Relaxed crystal structures

LiMnO3 (Cc), relaxed in r2SCAN:
{"group": "Cc", "cell": {"a": 8.473, "b": 4.87, "c": 4.914, "beta": 121.61}, "sites": [["Li", "4a", 0, 0.2126, 0], ["Mn", "4a", 0.2333, 0.2496, 0.665], ["O", "4a", 0.181, 0.4063, 0.9517], ["O", "4a", 0.2751, 0.0931, 0.3521], ["O", "4a", 0.4803, 0.3366, 0.8931]]}

Li2MnO2 (Fdd2), relaxed in r2SCAN:
{"group": "Fdd2", "cell": {"a": 6.711, "b": 6.894, "c": 8.707}, "sites": [["Mn", "8a", 0, 0, 0.99], ["Li", "8a", 0, 0, 0.2896], ["Li", "8a", 0, 0, 0.5569], ["O", "16b", 0.2292, 0.9812, 0.1534]]}

LiNiO2 (Cc), relaxed in r2SCAN:
{"group": "Cc", "cell": {"a": 2.917, "b": 4.811, "c": 9.64, "beta": 96.01}, "sites": [["Ni", "4a", 0, 0.3198, 0], ["Li", "4a", 0.0723, 0.6588, 0.2412], ["O", "4a", 0.9976, -0.0011, 0.1119], ["O", "4a", 0.006, 0.642, 0.8899]]}

NaLi(O2)2 (C2), relaxed in r2SCAN:
{"group": "C2", "cell": {"a": 6.04, "b": 4.123, "c": 6.008, "beta": 113.58}, "sites": [["Li", "2a", 0, 0, 0], ["Na", "2b", 0, 0.522, 0.5], ["O", "4c", 0.7676, 0.8584, 0.1579], ["O", "4c", 0.7386, 0.108, 0.2844]]}

LiFeO2 (Pnnm), relaxed in r2SCAN:
{"group": "Pnnm", "cell": {"a": 4.876, "b": 4.914, "c": 2.871}, "sites": [["Li", "2a", 0, 0, 0], ["Fe", "2c", 0, 0.5, 0], ["O", "4g", 0.3268, 0.2332, 0]]}
